Relaxed point defects in Al2ZnGeN4 (Pmn21)

Each is one defect in a periodic cell, named by the atoms that it adds and removes. Nearby atoms may have rearranged, and its site needn't be the most stable one. Unless it was free, the lattice is the bulk crystal's, which may come from another functional.

One N vacancy (Al16Ge8N31Zn8, charge -3), loosely relaxed in r2SCAN:
63
Lattice="6.3178 5.4027 -5.0973 6.3178 -5.4027 -5.0973 -6.3178 5.4027 -5.0973" pbc="T T T"
N 6.317 4.559 -13.211
Al 4.735 3.64 -12.72
Al 7.888 3.612 -12.728
Zn 3.146 6.305 -12.728
N 1.692 3.525 -10.934
N 1.662 8.974 -10.867
N 6.317 1.15 -10.777
N 4.618 3.6 -10.831
N 8.017 3.596 -10.839
N 3.17 0.873 -10.714
N 9.47 0.874 -10.71
N 3.14 6.276 -10.675
Al 1.589 1.801 -10.216
Al 4.732 1.831 -10.193
Al 7.903 1.831 -10.196
Ge 3.093 4.468 -10.171
Zn 6.32 4.498 -10.198
Al 1.553 7.205 -10.177
Zn 0.003 9.906 -10.172
Zn -0.012 4.44 -9.973
N 1.564 1.738 -8.352
N 3.161 -1.041 -8.321
N 9.465 -1.011 -8.305
N -1.544 1.769 -8.349
N 4.806 1.857 -8.308
N 7.828 1.861 -8.311
N 3.049 4.342 -8.294
N -1.509 7.349 -8.322
N 1.466 7.298 -8.313
N 6.316 -0.862 -8.199
N 6.318 4.509 -8.14
Al 4.749 -1.807 -7.698
Al 7.884 -1.798 -7.689
Ge 6.319 0.946 -7.673
Ge 0.003 0.998 -7.656
Al 1.311 3.538 -7.663
Al -1.253 3.599 -7.694
Ge -0.051 6.179 -7.685
Zn -3.098 6.305 -7.67
Zn 3.091 6.302 -7.664
Zn 3.182 0.871 -7.63
Al 4.689 3.604 -7.646
Al 7.951 3.605 -7.647
N 4.619 -1.885 -5.851
N 6.318 -4.375 -5.781
N 0.003 1.026 -5.76
N 6.317 1.063 -5.819
N -1.695 3.546 -5.76
N 4.662 3.577 -5.77
N 1.718 3.536 -5.738
N 3.18 0.867 -5.581
Zn 0.009 4.548 -5.247
Al 4.733 -3.598 -5.116
Ge 3.226 -0.939 -5.077
Al -1.587 1.803 -5.116
Al 1.594 1.795 -5.104
Al 4.76 1.807 -5.082
Ge -3.153 4.468 -5.107
Ge 3.166 4.472 -5.091
N 3.267 -1.057 -3.201
N -1.489 1.817 -3.232
N 1.482 1.824 -3.224
Ge -0.002 0.917 -2.557

One N vacancy (Al16Ge8N31Zn8, charge +1), loosely relaxed in r2SCAN:
63
Lattice="6.3178 5.4027 -5.0973 6.3178 -5.4027 -5.0973 -6.3178 5.4027 -5.0973" pbc="T T T"
N 6.339 4.557 -13.244
Al 4.753 3.635 -12.739
Al 7.889 3.601 -12.743
Zn 3.189 6.315 -12.747
N 6.312 1.032 -10.859
N 4.639 3.561 -10.857
N 7.988 3.555 -10.861
N 1.669 8.958 -10.865
N 1.662 3.559 -10.84
N 3.156 0.867 -10.667
N 9.474 0.87 -10.689
N 3.157 6.268 -10.691
Al 1.577 1.779 -10.369
Al 4.738 1.809 -10.193
Al 7.897 1.801 -10.193
Ge 3.161 4.472 -10.193
Zn 6.319 4.512 -10.215
Al 1.58 7.201 -10.198
Zn -0.001 9.889 -10.189
N 3.15 -1.024 -8.313
N 9.475 -1.028 -8.303
N 4.808 1.837 -8.305
N 7.802 1.841 -8.308
N -1.438 1.853 -8.316
N 3.138 4.337 -8.315
N 1.485 7.243 -8.311
N -1.481 7.264 -8.306
N 6.306 4.523 -8.153
N 6.312 -0.871 -8.136
N -0.009 4.532 -8.146
Al 7.889 -1.791 -7.651
Ge 0.124 0.993 -7.68
Al 7.889 3.603 -7.652
Al 4.739 -1.808 -7.649
Zn 3.193 0.86 -7.619
Ge 6.319 0.93 -7.634
Al -1.584 3.6 -7.646
Al 4.738 3.597 -7.64
Al 1.56 3.72 -7.583
Zn 3.157 6.316 -7.644
Ge -0.005 6.351 -7.637
N 6.299 -4.382 -5.778
N 4.637 -1.845 -5.768
N 0.017 1.046 -5.778
N 6.312 1.033 -5.761
N -1.679 3.563 -5.765
N 4.639 3.56 -5.761
N 1.673 3.56 -5.746
N 3.15 0.875 -5.598
Al 4.73 -3.599 -5.096
Ge 3.151 -0.941 -5.094
Zn 6.295 -0.896 -5.104
Al -1.578 1.797 -5.122
Al 1.579 1.801 -5.081
Al 4.737 1.808 -5.095
Ge -3.167 4.453 -5.094
Zn -0.018 4.507 -5.086
Ge 3.17 4.478 -5.077
N 3.156 -1.03 -3.217
N -1.497 1.842 -3.23
N 1.484 1.845 -3.196
Ge -0.016 0.922 -2.57
Zn 3.171 0.902 -2.565

One N vacancy (Al16Ge8N31Zn8, charge -1), loosely relaxed in r2SCAN:
63
Lattice="6.3178 5.4027 -5.0973 6.3178 -5.4027 -5.0973 -6.3178 5.4027 -5.0973" pbc="T T T"
N 6.317 4.571 -13.256
Al 7.869 3.638 -12.751
Al 4.768 3.636 -12.747
N 6.318 1.022 -10.861
N 1.689 3.572 -10.868
N 7.957 3.583 -10.852
N 4.692 3.59 -10.846
N 1.7 8.953 -10.85
N 3.199 0.849 -10.704
N 9.432 0.841 -10.717
N 3.197 6.264 -10.697
Al 1.593 1.788 -10.249
Al 4.753 1.815 -10.194
Al 7.886 1.811 -10.197
Ge 3.179 4.464 -10.183
Al 1.606 7.202 -10.193
Zn 0 9.926 -10.192
Zn 6.334 4.716 -10.137
N -1.556 1.884 -8.442
N 1.525 1.869 -8.413
N 3.159 -1.031 -8.318
N 9.479 -1.031 -8.315
N 4.83 1.839 -8.308
N 7.803 1.84 -8.311
N 3.16 4.37 -8.303
N -1.476 7.26 -8.31
N 1.48 7.26 -8.313
N 6.321 -0.866 -8.146
N 0.001 4.531 -8.14
N 6.317 4.486 -8.048
Al 4.736 -1.786 -7.653
Zn 3.122 0.915 -7.669
Zn 9.508 0.917 -7.672
Al -1.577 3.57 -7.667
Al 1.573 3.565 -7.659
Zn 3.145 6.303 -7.658
Al 7.904 -1.782 -7.64
Ge 6.318 0.936 -7.64
Ge -0.032 1.059 -7.603
Al 4.734 3.59 -7.627
Al 7.902 3.592 -7.63
Zn -3.138 6.305 -7.646
Ge 0.002 6.336 -7.643
N 6.316 -4.366 -5.801
N 4.633 -1.829 -5.784
N 6.322 1.035 -5.759
N -1.637 3.48 -5.767
N 1.638 3.468 -5.758
N 4.621 3.549 -5.75
N 3.134 0.862 -5.597
Al 4.715 -3.613 -5.172
Ge 3.145 -0.94 -5.09
Zn 6.318 -0.918 -5.097
Al -1.475 1.694 -5.074
Al 4.722 1.8 -5.094
Ge -3.121 4.438 -5.095
Ge 3.122 4.435 -5.094
Zn 0.002 4.479 -5.11
Al 1.5 1.689 -5.038
N 3.155 -1.025 -3.209
N -1.501 1.858 -3.179
N 1.513 1.863 -3.154
Ge 0.004 0.916 -2.581

One N vacancy (Al16Ge8N31Zn8, charge +2, atomic moments summing to 0.5 μB), loosely relaxed in r2SCAN:
63
Lattice="6.3178 5.4027 -5.0973 6.3178 -5.4027 -5.0973 -6.3178 5.4027 -5.0973" pbc="T T T"
N 6.327 4.53 -13.244
Al 4.728 3.608 -12.736
Al 7.897 3.595 -12.736
Zn 3.155 6.309 -12.737
N 6.316 1.035 -10.86
N 1.661 3.588 -10.867
N 4.635 3.559 -10.858
N 7.99 3.555 -10.86
N 1.669 8.963 -10.861
N 3.171 0.863 -10.674
N 9.482 0.873 -10.689
N 3.157 6.272 -10.692
Al 1.604 1.788 -10.622
Al 4.744 1.808 -10.191
Al 7.901 1.799 -10.195
Ge 3.161 4.476 -10.197
Zn 6.32 4.47 -10.195
Al 1.577 7.204 -10.198
N 3.149 -1.023 -8.312
N 9.478 -1.019 -8.308
N 4.826 1.844 -8.308
N 7.81 1.845 -8.311
N -1.436 1.857 -8.316
N 3.139 4.338 -8.318
N 1.486 7.246 -8.313
N -1.486 7.26 -8.313
N 6.306 4.516 -8.154
N 6.304 -0.861 -8.143
N -0.014 4.545 -8.145
Al 7.882 -1.758 -7.677
Al 4.744 -1.807 -7.644
Zn 3.314 0.807 -7.574
Ge -0.03 0.895 -7.592
Ge 6.331 0.937 -7.633
Al -1.58 3.612 -7.636
Al 4.737 3.595 -7.637
Al 7.892 3.602 -7.646
Zn 3.155 6.332 -7.64
Ge -0.007 6.367 -7.635
Al 1.565 3.833 -7.538
N 6.298 -4.391 -5.787
N 4.643 -1.842 -5.764
N 6.315 1.035 -5.763
N -1.679 3.563 -5.76
N 4.641 3.562 -5.761
N 0.006 1.031 -5.733
N 1.671 3.56 -5.729
N 3.15 0.874 -5.586
Al 4.74 -3.597 -5.109
Ge 3.152 -0.948 -5.089
Zn 6.299 -0.89 -5.103
Al -1.6 1.81 -5.103
Al 1.586 1.801 -5.065
Al 4.745 1.813 -5.097
Ge -3.17 4.455 -5.093
Zn -0.029 4.517 -5.08
Ge 3.182 4.484 -5.076
Zn 6.319 4.485 -5.101
N 3.159 -1.038 -3.216
N -1.502 1.844 -3.225
N 1.482 1.845 -3.16
Ge -0.039 0.906 -2.584
Zn 3.194 0.88 -2.594

One N vacancy (Al16Ge8N31Zn8, charge -2, atomic moments summing to 0.5 μB), loosely relaxed in r2SCAN:
63
Lattice="6.3178 5.4027 -5.0973 6.3178 -5.4027 -5.0973 -6.3178 5.4027 -5.0973" pbc="T T T"
N 6.315 4.535 -13.23
Al 4.729 3.628 -12.734
Al 7.888 3.595 -12.739
Zn 3.154 6.304 -12.735
N 1.7 3.528 -10.925
N 1.674 8.964 -10.862
N 4.627 3.595 -10.843
N 8.012 3.592 -10.848
N 3.172 0.874 -10.707
N 9.47 0.881 -10.705
N 6.318 1.15 -10.746
N 3.145 6.283 -10.682
Al 1.589 1.794 -10.216
Al 4.728 1.837 -10.17
Al 7.908 1.837 -10.174
Ge 3.116 4.476 -10.187
Zn 6.321 4.502 -10.2
Al 1.555 7.197 -10.167
Zn 0.002 9.903 -10.189
Zn 0.004 4.373 -9.989
N 3.163 -1.05 -8.332
N 9.461 -1.017 -8.327
N 1.541 1.747 -8.341
N -1.519 1.787 -8.333
N 4.815 1.852 -8.285
N 7.821 1.856 -8.288
N 3.077 4.352 -8.31
N -1.508 7.329 -8.319
N 1.453 7.269 -8.301
N 6.316 -0.865 -8.174
N 6.322 4.516 -8.141
Al 4.747 -1.808 -7.684
Al 7.888 -1.8 -7.683
Ge 0.002 0.948 -7.664
Al -1.325 3.625 -7.727
Al 1.381 3.557 -7.725
Zn -3.114 6.314 -7.669
Zn 3.105 6.311 -7.664
Zn 3.175 0.87 -7.636
Ge 6.319 0.935 -7.636
Al 4.701 3.606 -7.646
Al 7.945 3.607 -7.644
Ge -0.067 6.222 -7.598
N 6.319 -4.372 -5.786
N 4.625 -1.871 -5.827
N 0.002 1.03 -5.778
N 6.314 1.01 -5.763
N -1.658 3.565 -5.795
N 1.675 3.562 -5.792
N 4.648 3.571 -5.771
N 3.171 0.877 -5.589
Zn 0.006 4.565 -5.17
Al 4.736 -3.6 -5.111
Ge 3.204 -0.929 -5.09
Al -1.581 1.811 -5.13
Al 1.584 1.809 -5.125
Al 4.753 1.806 -5.079
Ge -3.139 4.468 -5.117
Ge 3.148 4.477 -5.113
N 3.249 -1.046 -3.214
N -1.488 1.827 -3.241
N 1.481 1.834 -3.24
Ge -0.001 0.925 -2.566

One N vacancy (Al16Ge8N31Zn8, charge -4, atomic moments summing to 0.5 μB), loosely relaxed in r2SCAN:
63
Lattice="6.3178 5.4027 -5.0973 6.3178 -5.4027 -5.0973 -6.3178 5.4027 -5.0973" pbc="T T T"
N 6.318 4.589 -13.209
Al 4.749 3.623 -12.736
Al 7.886 3.622 -12.736
N 1.706 3.519 -10.937
N 1.652 8.983 -10.872
N 6.318 1.113 -10.756
N 4.631 3.591 -10.849
N 8.005 3.591 -10.849
N 3.162 0.872 -10.707
N 9.474 0.873 -10.707
N 3.137 6.265 -10.684
Al 1.59 1.81 -10.204
Al 4.744 1.817 -10.211
Al 7.891 1.817 -10.211
Ge 3.111 4.459 -10.173
Zn 6.318 4.498 -10.204
Al 1.55 7.208 -10.172
Zn 0 9.908 -10.161
Zn 0 4.468 -9.935
N 3.166 -1.007 -8.307
N 9.469 -1.006 -8.306
N -1.553 1.791 -8.338
N 1.554 1.79 -8.337
N 4.812 1.855 -8.318
N 7.823 1.856 -8.318
N 3.129 4.334 -8.309
N 1.502 7.35 -8.34
N -1.503 7.351 -8.34
N 6.318 -0.881 -8.189
N 6.318 4.516 -8.141
Al 4.743 -1.807 -7.69
Al 7.893 -1.806 -7.689
Ge 6.318 0.934 -7.689
Ge 0 1.029 -7.652
Al -1.318 3.653 -7.671
Al 1.319 3.652 -7.671
Ge -0.002 5.964 -7.73
Zn -3.049 6.287 -7.672
Zn 3.049 6.287 -7.672
Zn 3.176 0.904 -7.632
Zn 9.46 0.905 -7.633
Al 4.715 3.598 -7.649
Al 7.921 3.598 -7.649
N 6.318 -4.368 -5.771
N 4.612 -1.883 -5.84
N 0 1.037 -5.754
N 6.318 1.08 -5.842
N 4.667 3.58 -5.774
N -1.727 3.521 -5.727
N 1.728 3.522 -5.727
N 3.181 0.863 -5.587
Zn 0 4.528 -5.266
Al 4.728 -3.592 -5.107
Ge 3.208 -0.943 -5.076
Al -1.601 1.79 -5.097
Al 1.602 1.79 -5.097
Al 4.767 1.806 -5.075
Ge -3.166 4.469 -5.092
Ge 3.167 4.469 -5.091
N 3.189 -1.069 -3.212
N -1.49 1.814 -3.218
N 1.489 1.815 -3.218
Ge 0 0.921 -2.549

One Zn vacancy (Al16Ge8N32Zn7, charge -1, atomic moments summing to 0.7 μB), loosely relaxed in r2SCAN:
63
Lattice="6.3178 5.4027 -5.0973 6.3178 -5.4027 -5.0973 -6.3178 5.4027 -5.0973" pbc="T T T"
N 6.321 4.531 -13.241
Al 4.74 3.6 -12.753
Al 7.902 3.599 -12.753
N 6.321 1.061 -10.871
N 1.789 3.484 -10.917
N 4.647 3.571 -10.862
N 7.993 3.572 -10.862
N 1.689 8.966 -10.861
N 3.164 0.867 -10.692
N 9.477 0.867 -10.692
N 3.162 6.279 -10.694
Al 1.579 1.793 -10.19
Al 4.741 1.802 -10.201
Al 7.901 1.802 -10.201
Ge 3.145 4.489 -10.179
Zn 6.32 4.509 -10.192
Al 1.561 7.19 -10.204
N 3.164 -1.03 -8.321
N 9.478 -1.031 -8.321
N -1.483 1.84 -8.312
N 1.488 1.841 -8.312
N 4.833 1.845 -8.327
N 7.809 1.845 -8.326
N 3.162 4.372 -8.311
N -1.483 7.253 -8.315
N 1.49 7.253 -8.314
N 6.321 -0.863 -8.158
N 6.321 4.527 -8.142
N 0.003 4.525 -8.047
Al 4.758 -1.792 -7.662
Al 7.884 -1.791 -7.662
Zn 3.169 0.905 -7.652
Zn 9.472 0.904 -7.652
Al -1.547 3.618 -7.665
Al 1.553 3.619 -7.665
Ge 0.003 6.305 -7.67
Ge 0.003 0.933 -7.646
Ge 6.321 0.936 -7.608
Al 4.74 3.59 -7.644
Al 7.901 3.59 -7.644
Zn -3.152 6.314 -7.648
Zn 3.159 6.314 -7.648
N 6.321 -4.381 -5.766
N 4.533 -1.919 -5.821
N 0.003 1.032 -5.768
N 6.321 1.146 -5.801
N -1.676 3.549 -5.765
N 1.682 3.549 -5.764
N 4.635 3.564 -5.764
N 3.163 0.877 -5.596
Al 4.745 -3.609 -5.094
Ge 3.179 -0.914 -5.082
Al -1.582 1.804 -5.105
Al 1.588 1.804 -5.105
Al 4.763 1.787 -5.107
Ge -3.15 4.467 -5.099
Zn 0.003 4.519 -5.134
Ge 3.156 4.467 -5.099
Zn 6.321 4.477 -5.109
N 3.161 -1.031 -3.213
N -1.475 1.842 -3.224
N 1.482 1.842 -3.224
Ge 0.003 0.93 -2.545

One Al vacancy (Al15Ge8N32Zn8, charge -2, atomic moments summing to 0.7 μB), loosely relaxed in r2SCAN:
63
Lattice="6.3178 5.4027 -5.0973 6.3178 -5.4027 -5.0973 -6.3178 5.4027 -5.0973" pbc="T T T"
N 6.317 4.524 -13.235
Al 7.895 3.607 -12.754
Al 4.743 3.602 -12.748
Zn 3.167 6.295 -12.733
N 6.347 1.057 -10.865
N 4.643 3.554 -10.866
N 7.997 3.563 -10.868
N 1.636 3.759 -10.949
N 1.685 8.948 -10.864
N 3.345 0.785 -10.771
N 9.454 0.887 -10.687
N 3.168 6.277 -10.682
Al 4.735 1.796 -10.2
Al 7.905 1.814 -10.19
Ge 3.138 4.445 -10.197
Zn 0.005 4.457 -10.184
Zn 6.31 4.495 -10.195
Al 1.588 7.198 -10.2
Zn 0.041 9.953 -10.197
N 3.16 -1.051 -8.323
N 9.488 -1.034 -8.327
N -1.489 1.843 -8.316
N 7.806 1.84 -8.305
N 4.849 1.852 -8.314
N 3.165 4.376 -8.312
N 1.484 7.247 -8.316
N -1.482 7.254 -8.322
N 6.303 -0.868 -8.168
N 6.327 4.52 -8.157
N 1.512 1.841 -8.091
N -0.007 4.539 -8.132
Al 4.74 -1.806 -7.657
Al 7.892 -1.815 -7.668
Ge 0.022 0.942 -7.654
Zn 3.151 0.904 -7.713
Al 1.58 3.592 -7.654
Ge 6.317 0.925 -7.637
Al -1.578 3.595 -7.645
Al 4.747 3.608 -7.647
Al 7.895 3.603 -7.643
Zn -3.197 6.324 -7.605
Ge -0.007 6.342 -7.639
Zn 3.173 6.311 -7.646
N 6.161 -4.459 -5.813
N 4.635 -1.84 -5.772
N 6.312 1.043 -5.764
N -1.666 3.518 -5.772
N 4.641 3.553 -5.768
N -0.023 1.001 -5.75
N 1.672 3.591 -5.749
N 3.173 0.868 -5.59
Al 1.574 1.8 -5.155
Al 4.742 -3.602 -5.104
Ge 3.162 -0.924 -5.095
Al -1.577 1.784 -5.094
Al 4.733 1.804 -5.101
Ge -3.145 4.486 -5.11
Zn -0.016 4.513 -5.12
Ge 3.168 4.485 -5.1
N 1.477 1.84 -3.253
N 3.156 -1.048 -3.225
N -1.485 1.854 -3.229
Ge 0.003 0.937 -2.516

One Ge vacancy (Al16Ge7N32Zn8, charge -4), loosely relaxed in r2SCAN:
63
Lattice="6.3178 5.4027 -5.0973 6.3178 -5.4027 -5.0973 -6.3178 5.4027 -5.0973" pbc="T T T"
N 6.319 4.319 -13.275
Al 4.78 3.611 -12.763
Al 7.859 3.61 -12.764
Zn 3.29 6.312 -12.748
N 6.32 1.049 -10.859
N 4.609 3.525 -10.864
N 8.031 3.525 -10.864
N 1.665 3.592 -10.886
N 1.686 8.949 -10.876
N 3.164 0.854 -10.712
N 9.476 0.854 -10.712
N 3.152 6.273 -10.685
Zn 6.319 4.538 -10.336
Al 1.564 1.807 -10.161
Al 4.714 1.793 -10.182
Al 7.925 1.793 -10.182
Zn 0.002 4.489 -10.173
Ge 3.154 4.469 -10.176
Al 1.591 7.208 -10.192
Zn 0.002 9.98 -10.083
N -1.643 1.957 -8.403
N 1.647 1.957 -8.404
N 3.161 -1.045 -8.321
N 9.479 -1.045 -8.321
N 4.84 1.832 -8.307
N 7.799 1.832 -8.306
N 3.187 4.42 -8.3
N -1.515 7.204 -8.315
N 1.519 7.204 -8.314
N 6.32 -0.862 -8.153
N 0.002 4.547 -8.128
N 6.319 4.503 -8.139
Al 4.734 -1.786 -7.653
Al 7.905 -1.786 -7.652
Zn 3.031 0.909 -7.651
Al -1.577 3.554 -7.667
Al 1.581 3.554 -7.667
Al 4.744 3.599 -7.655
Al 7.896 3.6 -7.655
Ge 6.32 0.941 -7.642
Ge 0.001 6.349 -7.65
Zn 3.18 6.315 -7.64
N 6.32 -4.357 -5.828
N 4.656 -1.81 -5.789
N 6.319 1.041 -5.761
N 4.636 3.547 -5.779
N -1.673 3.569 -5.764
N 1.678 3.569 -5.764
N 3.17 0.869 -5.589
N 0.002 1.013 -5.491
Al 4.757 -3.595 -5.064
Ge 3.167 -0.933 -5.078
Al -1.542 1.781 -5.125
Al 1.546 1.782 -5.125
Al 4.73 1.805 -5.095
Ge -3.163 4.466 -5.097
Zn 0.002 4.488 -5.123
Ge 3.167 4.466 -5.097
N 3.134 -0.982 -3.203
N -1.514 1.883 -3.199
N 1.517 1.883 -3.199
Ge 0.002 0.939 -2.632
Zn 3.141 0.912 -2.543

One Ge vacancy (Al16Ge7N32Zn8, charge -3, atomic moments summing to 0.7 μB), loosely relaxed in r2SCAN:
63
Lattice="6.3178 5.4027 -5.0973 6.3178 -5.4027 -5.0973 -6.3178 5.4027 -5.0973" pbc="T T T"
N 6.317 4.334 -13.289
Al 4.781 3.606 -12.764
Al 7.855 3.609 -12.764
Zn 3.29 6.306 -12.744
N 6.319 1.043 -10.856
N 4.614 3.527 -10.868
N 8.024 3.528 -10.868
N 1.668 3.589 -10.876
N 1.688 8.95 -10.88
N 3.158 0.858 -10.697
N 9.481 0.858 -10.697
N 3.157 6.278 -10.689
Zn 6.318 4.546 -10.339
Al 1.556 1.805 -10.197
Al 4.72 1.795 -10.19
Al 7.919 1.795 -10.19
Zn 0.002 4.502 -10.181
Ge 3.164 4.475 -10.186
Al 1.592 7.211 -10.192
Zn 0.002 9.957 -10.105
N -1.602 1.961 -8.401
N 1.606 1.963 -8.4
N 3.156 -1.039 -8.313
N 9.482 -1.04 -8.314
N 4.825 1.827 -8.307
N 7.815 1.826 -8.307
N 3.175 4.393 -8.308
N -1.518 7.203 -8.313
N 1.521 7.206 -8.313
N 6.32 -0.866 -8.143
N 6.32 4.501 -8.147
N 0.003 4.56 -8.133
Al 4.747 3.599 -7.657
Al 7.892 3.599 -7.657
Al 4.732 -1.788 -7.648
Al 7.907 -1.789 -7.648
Zn 3.03 0.905 -7.648
Ge 6.32 0.937 -7.64
Al -1.559 3.59 -7.642
Al 1.567 3.591 -7.644
Zn 3.176 6.303 -7.638
Ge 0.002 6.361 -7.646
N 6.32 -4.369 -5.83
N 4.654 -1.814 -5.778
N 6.32 1.046 -5.762
N 4.635 3.548 -5.783
N -1.673 3.568 -5.754
N 1.677 3.569 -5.755
N 3.165 0.875 -5.592
N 0.002 1.021 -5.526
Al 4.766 -3.599 -5.102
Ge 3.157 -0.928 -5.09
Al -1.539 1.781 -5.111
Al 1.542 1.782 -5.112
Al 4.73 1.808 -5.095
Ge -3.166 4.463 -5.09
Zn 0.002 4.49 -5.108
Ge 3.17 4.463 -5.091
N 3.149 -1.014 -3.211
N -1.515 1.874 -3.189
N 1.52 1.873 -3.19
Ge 0.003 0.931 -2.634
Zn 3.146 0.898 -2.54

One interstitial N atom (Al16Ge8N33Zn8, charge +1), loosely relaxed in r2SCAN:
65
Lattice="6.3178 5.4027 -5.0973 6.3178 -5.4027 -5.0973 -6.3178 5.4027 -5.0973" pbc="T T T"
N 6.196 4.388 -13.224
Al 7.843 3.578 -12.754
Al 4.633 3.523 -12.733
N 6.3 1.049 -10.875
N 1.643 3.601 -10.926
N 7.963 3.561 -10.876
N 1.644 8.967 -10.862
N 3.196 0.837 -10.758
N 4.589 3.55 -10.848
N 9.468 0.886 -10.684
N 3.13 6.289 -10.709
Al 1.645 1.792 -10.428
Al 4.716 1.797 -10.202
Al 7.883 1.806 -10.205
Zn 6.285 4.447 -10.17
Ge 3.121 4.491 -10.192
Al 1.551 7.208 -10.206
N 1.809 2.325 -8.567
N 1.355 1.113 -8.513
N 3.135 -1.068 -8.326
N 9.438 -1.022 -8.319
N -1.471 1.831 -8.316
N 4.809 1.856 -8.316
N 7.778 1.852 -8.324
N 3.186 4.489 -8.307
N -1.551 7.211 -8.341
N 1.451 7.24 -8.326
N 6.273 -0.849 -8.164
N -0.031 4.563 -8.152
N 6.303 4.524 -8.144
Al 7.847 -1.773 -7.699
Zn 9.429 0.911 -7.655
Al -1.581 3.595 -7.65
Ge -0.052 6.367 -7.653
Al 4.735 -1.807 -7.645
Zn 3.312 0.776 -7.611
Ge 6.308 0.944 -7.646
Al 4.717 3.627 -7.65
Al 7.874 3.6 -7.648
Al 1.591 3.882 -7.568
Zn 3.151 6.386 -7.634
Ge -0.221 0.722 -7.529
N 6.309 -4.362 -5.806
N 4.625 -1.841 -5.765
N 6.287 1.041 -5.776
N -1.695 3.55 -5.775
N 4.613 3.564 -5.773
N -0.045 1.011 -5.722
N 1.649 3.582 -5.746
N 3.119 0.869 -5.623
Al 4.74 -3.601 -5.112
Ge 3.129 -0.948 -5.101
Zn 6.295 -0.894 -5.116
Al -1.629 1.811 -5.088
Al 1.551 1.809 -5.111
Al 4.707 1.808 -5.118
Ge -3.181 4.461 -5.116
Zn -0.052 4.521 -5.104
Ge 3.155 4.488 -5.083
Zn 6.293 4.504 -5.096
N 3.144 -1.069 -3.234
N 1.462 1.847 -3.227
N -1.501 1.863 -3.223
Ge -0.031 0.926 -2.579
Zn 3.131 0.853 -2.605

One interstitial N atom (Al16Ge8N33Zn8, charge +3), loosely relaxed in r2SCAN:
65
Lattice="6.3178 5.4027 -5.0973 6.3178 -5.4027 -5.0973 -6.3178 5.4027 -5.0973" pbc="T T T"
N 6.306 4.479 -13.254
Al 4.708 3.551 -12.729
Al 7.922 3.596 -12.73
N 6.33 1.052 -10.867
N 1.683 3.587 -10.891
N 4.644 3.565 -10.855
N 8.011 3.565 -10.861
N 1.689 8.968 -10.855
N 3.193 0.86 -10.717
N 9.495 0.883 -10.692
Al 1.608 1.772 -10.703
N 3.176 6.284 -10.697
Al 4.757 1.81 -10.201
Al 7.913 1.81 -10.198
Zn 6.339 4.442 -10.175
Zn 0.01 4.513 -10.2
Ge 3.168 4.488 -10.216
Al 1.593 7.213 -10.194
N 1.429 1.652 -8.685
N 3.18 -1.028 -8.311
N 9.503 -1.006 -8.295
N -1.425 1.867 -8.334
N 4.875 1.857 -8.319
N 7.829 1.858 -8.317
N 3.184 4.409 -8.323
N -1.487 7.243 -8.32
N 1.496 7.257 -8.312
N 6.333 4.51 -8.166
N 6.319 -0.847 -8.141
N 0.023 4.569 -8.136
N 2.11 2.166 -7.915
Al 7.894 -1.748 -7.692
Al 4.776 -1.811 -7.642
Ge 6.375 0.945 -7.631
Zn 9.436 0.914 -7.633
Al -1.541 3.631 -7.627
Al 4.773 3.61 -7.635
Al 7.915 3.606 -7.641
Ge -0.004 6.388 -7.637
Zn 3.185 6.41 -7.633
Ge -0.312 0.724 -7.505
Zn 3.529 0.711 -7.481
Al 1.621 4.055 -7.436
N 6.294 -4.402 -5.845
N 4.666 -1.839 -5.761
N 0.01 1.039 -5.751
N 6.336 1.041 -5.765
N -1.658 3.573 -5.76
N 4.649 3.56 -5.763
N 1.675 3.612 -5.666
N 3.172 0.867 -5.551
Al 4.761 -3.599 -5.139
Ge 3.174 -0.963 -5.074
Al -1.597 1.835 -5.09
Al 1.6 1.818 -5.068
Al 4.771 1.817 -5.093
Ge -3.15 4.464 -5.098
Ge 3.218 4.505 -5.055
Zn 6.34 4.493 -5.137
Zn -0.04 4.553 -5.059
N 3.189 -1.059 -3.213
N 1.493 1.846 -3.168
N -1.481 1.856 -3.236
Ge -0.032 0.896 -2.614
Zn 3.201 0.854 -2.626

One interstitial N atom (Al16Ge8N33Zn8, charge -1), loosely relaxed in r2SCAN:
65
Lattice="6.3178 5.4027 -5.0973 6.3178 -5.4027 -5.0973 -6.3178 5.4027 -5.0973" pbc="T T T"
N 6.329 4.401 -13.088
Al 4.739 3.566 -12.679
Al 7.921 3.568 -12.69
Zn 3.181 6.304 -12.732
N 1.737 8.857 -10.872
N 6.332 1.038 -10.845
N 4.65 3.532 -10.805
N 8.006 3.537 -10.811
N 1.718 3.565 -10.828
N 3.183 0.874 -10.686
N 9.49 0.869 -10.672
N 3.187 6.251 -10.694
Zn 6.324 4.545 -10.266
Al 4.753 1.785 -10.167
Al 7.908 1.788 -10.168
Zn 0.01 4.459 -10.19
Ge 3.187 4.469 -10.157
Al 1.625 7.143 -10.174
Al 1.617 1.791 -10.116
Zn 0.004 9.49 -10.062
N 0.259 0.524 -9.983
N 3.149 -1.028 -8.301
N 9.5 -1.042 -8.281
N 4.862 1.835 -8.289
N 7.81 1.83 -8.293
N -1.523 1.907 -8.302
N 3.194 4.404 -8.28
N -1.49 7.224 -8.291
N 1.511 7.22 -8.29
N 1.587 1.943 -8.215
N 6.33 -0.878 -8.109
N 0.012 4.542 -8.13
N 6.33 4.537 -8.127
Ge 0.034 0.907 -7.904
Al 4.737 -1.795 -7.644
Al 7.907 -1.823 -7.619
Zn 3.178 0.906 -7.626
Ge 6.335 0.922 -7.608
Al -1.574 3.633 -7.626
Al 4.756 3.6 -7.635
Al 7.903 3.593 -7.636
Al 1.605 3.661 -7.599
Ge 0.008 6.335 -7.623
Zn 3.21 6.322 -7.633
N 6.229 -3.912 -5.996
N 0.004 1.046 -5.875
N 4.598 -1.774 -5.759
N 4.608 3.49 -5.762
N -1.669 3.6 -5.755
N 6.328 1.017 -5.731
N 1.678 3.618 -5.73
N 3.147 0.877 -5.587
Al -1.555 1.813 -5.183
Al 1.561 1.821 -5.183
Al 4.687 -3.528 -5.083
Ge 3.133 -0.903 -5.062
Al 4.719 1.754 -5.075
Ge -3.182 4.473 -5.082
Zn -0.002 4.509 -5.067
Ge 3.184 4.47 -5.057
N -1.495 1.882 -3.3
N 1.502 1.862 -3.292
N 3.152 -1.011 -3.19
Ge -0.005 0.966 -2.663
Zn 3.129 0.915 -2.537
